Relaxed structures: P4/nmm LaCuOS(102) on P-4m2 InGaP2(100) [zincblende (110)]

1 cell of LaCuOS(102) on 2 of InGaP2(100), with [010] along [010]; the film is strained by +0.5% and −1.6% in the plane and +0.6% along its normal. The learned potential PET-MAD placed the film on the substrate, for up to three pairs of terminations. DFT then relaxed up to 6 Å on each side of the interface, with the rest of the substrate held and the rest of the film rigid, and the same atoms of each slab alone.

The interface (14 Cu, 12 Ga, 12 In, 14 La, 14 O, 24 P and 14 S atoms), relaxed in r2SCAN+rVV10:
104
Lattice="3.9847 0 0 0 11.4185 0 0 0 57.6" pbc="T T F"
P 3.98 1.449 7.197
P 3.98 7.159 7.197
Ga 1.989 2.497 7.891
Ga 1.989 8.206 7.891
In 0.002 0.016 9.334
In 0.002 5.725 9.334
P 1.992 4.179 9.508
P 1.992 9.888 9.508
P 0.002 1.523 11.418
P 0.002 7.232 11.418
Ga 1.995 2.837 11.482
Ga 1.995 8.547 11.482
In 0 0 13.441
P 1.992 4.161 13.441
In 0 5.709 13.441
P 1.992 9.87 13.441
P 0 1.548 15.433
Ga 1.992 2.855 15.433
P 0 7.257 15.433
Ga 1.992 8.564 15.433
In 0 0 17.425
P 1.992 4.161 17.425
In 0 5.709 17.425
P 1.992 9.87 17.425
P 0 1.548 19.418
Ga 1.992 2.855 19.418
P 0 7.257 19.418
Ga 1.992 8.564 19.418
In 0 0 21.41
P 1.992 4.161 21.41
In 0 5.709 21.41
P 1.992 9.87 21.41
P 0 1.548 23.402
Ga 1.992 2.855 23.402
P 0 7.257 23.402
Ga 1.992 8.564 23.402
P 1.993 4.183 25.369
In 0.001 5.728 25.415
P 1.993 9.844 25.393
In 0 11.405 25.398
Ga 1.993 2.867 27.335
P 0.001 1.58 27.368
Ga 1.994 8.594 27.43
P 0.002 7.258 27.464
In 0 5.496 29.25
In 0.004 11.261 29.175
P 1.993 3.938 29.433
P 1.996 9.781 29.413
O 0.005 0.648 31.222
Cu 0.011 6.564 31.889
La 0.006 2.937 31.962
S 0.006 8.815 32.202
La 1.998 11.111 32.206
S 2.003 5.596 32.398
O 1.998 1.974 32.785
Cu 2 7.885 33.144
O 0.007 3.364 34.276
Cu 0.009 9.112 34.502
S 0.006 0.007 34.889
La 0.007 5.625 35.014
La 1.999 2.434 35.161
S 2 8.111 35.477
O 2 4.668 35.836
Cu 1.999 10.459 35.858
Cu 0.008 0.314 37.305
O 0.008 6.026 37.314
S 0.008 2.627 37.843
La 0.008 8.28 37.905
La 1.999 5.111 38.174
S 1.998 10.769 38.234
Cu 2 1.669 38.776
O 2 7.37 38.764
Cu 0.008 2.982 40.216
O 0.008 8.695 40.226
S 0.008 5.295 40.755
La 0.008 10.948 40.816
S 1.998 2.019 41.146
La 1.999 7.779 41.085
Cu 2 4.337 41.688
O 2 10.039 41.675
Cu 0.008 5.651 43.128
O 0.008 11.363 43.138
La 0.008 2.198 43.728
S 0.008 7.964 43.667
La 1.999 10.448 43.997
S 1.998 4.688 44.057
O 2 1.288 44.587
Cu 2 7.005 44.599
O 0.007 2.636 46.038
Cu 0.011 8.319 46.057
S 0.011 10.64 46.497
La 0.007 4.902 46.598
La 1.997 1.696 46.879
S 2.005 7.333 46.966
O 2 3.988 47.483
Cu 2.001 9.642 47.489
Cu 0.007 10.843 48.833
O 0.008 5.312 48.954
S 0.01 1.879 49.573
La 1.999 4.396 49.734
La 0.006 7.54 49.665
S 2 9.905 49.83
Cu 2.003 0.767 49.858
O 2.002 6.617 50.444

The strained slab of P4/nmm LaCuOS(102) alone (14 Cu, 14 La, 14 O and 14 S atoms), relaxed in r2SCAN+rVV10:
56
Lattice="3.9847 0 0 0 11.4185 0 0 0 32" pbc="T T F"
O 0.008 0.696 6.469
Cu 0.009 6.512 7.061
S 0.007 8.794 7.099
La 0.008 2.918 7.199
S 2.001 5.414 7.319
La 1.999 11.185 7.261
O 2 1.994 7.963
Cu 1.998 7.872 8.068
O 0.008 3.31 9.449
Cu 0.004 9.086 9.428
S 0.005 11.384 9.966
La 0.008 5.607 10.059
La 2 2.391 10.336
S 2.001 8.075 10.429
O 2 4.662 10.9
Cu 1.994 10.396 10.88
Cu 0.009 0.303 12.349
O 0.008 6.015 12.359
S 0.009 2.615 12.888
La 0.009 8.268 12.949
La 2 5.1 13.218
S 1.999 10.758 13.279
Cu 2.001 1.657 13.821
O 2.001 7.359 13.808
Cu 0.009 2.971 15.261
O 0.008 8.683 15.271
S 0.009 5.284 15.8
La 0.009 10.937 15.861
La 2 7.768 16.13
S 1.999 2.008 16.191
Cu 2.001 4.325 16.732
O 2.001 10.027 16.72
Cu 0.009 5.64 18.173
O 0.008 11.352 18.182
S 0.009 7.952 18.712
La 0.009 2.187 18.773
La 2 10.436 19.042
S 1.999 4.676 19.102
O 2.001 1.277 19.632
Cu 2.001 6.994 19.644
O 0.008 2.624 21.082
Cu 0.012 8.308 21.101
S 0.011 10.629 21.541
La 0.008 4.89 21.643
La 1.998 1.685 21.924
S 2.006 7.322 22.011
O 2.001 3.976 22.527
Cu 2.001 9.631 22.533
Cu 0.008 10.832 23.878
O 0.009 5.3 23.999
S 0.011 1.867 24.618
La 0.007 7.529 24.709
La 2 4.385 24.778
Cu 2.003 0.756 24.903
S 2 9.894 24.875
O 2.003 6.605 25.488

The interface (14 Cu, 12 Ga, 12 In, 14 La, 14 O, 24 P and 14 S atoms), relaxed in r2SCAN+rVV10:
104
Lattice="3.9847 0 0 0 11.4185 0 0 0 57.6" pbc="T T F"
P 1.987 3.951 7.236
P 1.987 9.66 7.236
In 3.978 5.305 7.802
In 3.978 11.014 7.802
Ga 1.994 2.845 9.346
Ga 1.994 8.554 9.346
P 0.001 1.534 9.375
P 0.001 7.243 9.375
P 1.992 4.134 11.375
In 0.001 5.697 11.407
P 1.992 9.843 11.375
In 0.001 11.406 11.407
P 0 1.548 13.376
Ga 1.992 2.855 13.376
P 0 7.257 13.376
Ga 1.992 8.564 13.376
In 0 0 15.369
P 1.992 4.161 15.369
In 0 5.709 15.369
P 1.992 9.87 15.369
P 0 1.548 17.361
Ga 1.992 2.855 17.361
P 0 7.257 17.361
Ga 1.992 8.564 17.361
In 0 0 19.353
P 1.992 4.161 19.353
In 0 5.709 19.353
P 1.992 9.87 19.353
P 0 1.548 21.346
Ga 1.992 2.855 21.346
P 0 7.257 21.346
Ga 1.992 8.564 21.346
In 0 0 23.338
P 1.992 4.161 23.338
In 0 5.709 23.338
P 1.992 9.87 23.338
P 3.984 1.574 25.317
Ga 1.991 2.873 25.317
Ga 1.992 8.519 25.306
P 0 7.201 25.381
P 1.992 9.91 27.227
In 3.984 0.022 27.302
P 1.992 4.136 27.358
In 0 5.711 27.474
Ga 1.991 2.405 28.952
Ga 1.995 8.608 29.164
P 0.003 7.271 29.447
P 3.983 1.293 29.503
O 1.996 9.459 30.902
Cu 1.998 3.481 31.9
La 0.003 10.36 31.931
La 1.997 7.041 31.989
S 1.996 1.216 32.221
S 0.006 4.52 32.277
O 0.004 8.161 32.737
Cu 0.003 2.176 33.098
O 1.998 6.724 34.264
Cu 1.999 0.928 34.51
S 1.997 10.051 34.853
La 1.998 4.45 34.981
La 0.005 7.677 35.141
S 0.006 1.976 35.43
O 0.006 5.418 35.794
Cu 0.005 11.033 35.801
O 1.998 4.054 37.274
Cu 1.999 9.767 37.265
S 1.999 7.454 37.804
La 1.999 1.801 37.865
La 0.006 4.97 38.134
S 0.004 10.73 38.194
O 0.006 2.711 38.724
Cu 0.006 8.412 38.736
O 1.998 1.386 40.186
Cu 1.999 7.098 40.177
S 1.999 4.785 40.715
La 1.999 10.551 40.776
La 0.006 2.301 41.046
S 0.004 8.062 41.106
O 0.006 0.042 41.636
Cu 0.006 5.744 41.648
Cu 1.999 4.43 43.088
O 1.998 10.136 43.098
S 1.999 2.117 43.627
La 1.999 7.882 43.688
S 0.004 5.393 44.018
La 0.006 11.051 43.957
O 0.006 8.792 44.547
Cu 0.006 3.075 44.56
Cu 2.002 1.761 46.017
O 1.998 7.445 45.998
S 2.001 10.859 46.457
La 1.998 5.179 46.558
La 0.003 8.384 46.839
S 0.011 2.748 46.926
Cu 0.007 0.438 47.449
O 0.007 6.093 47.443
Cu 1.998 10.656 48.794
O 1.999 4.769 48.915
S 2.001 8.202 49.533
La 1.997 2.541 49.625
La 0.005 5.684 49.694
S 0.006 0.175 49.79
Cu 0.009 9.314 49.819
O 0.008 3.464 50.404
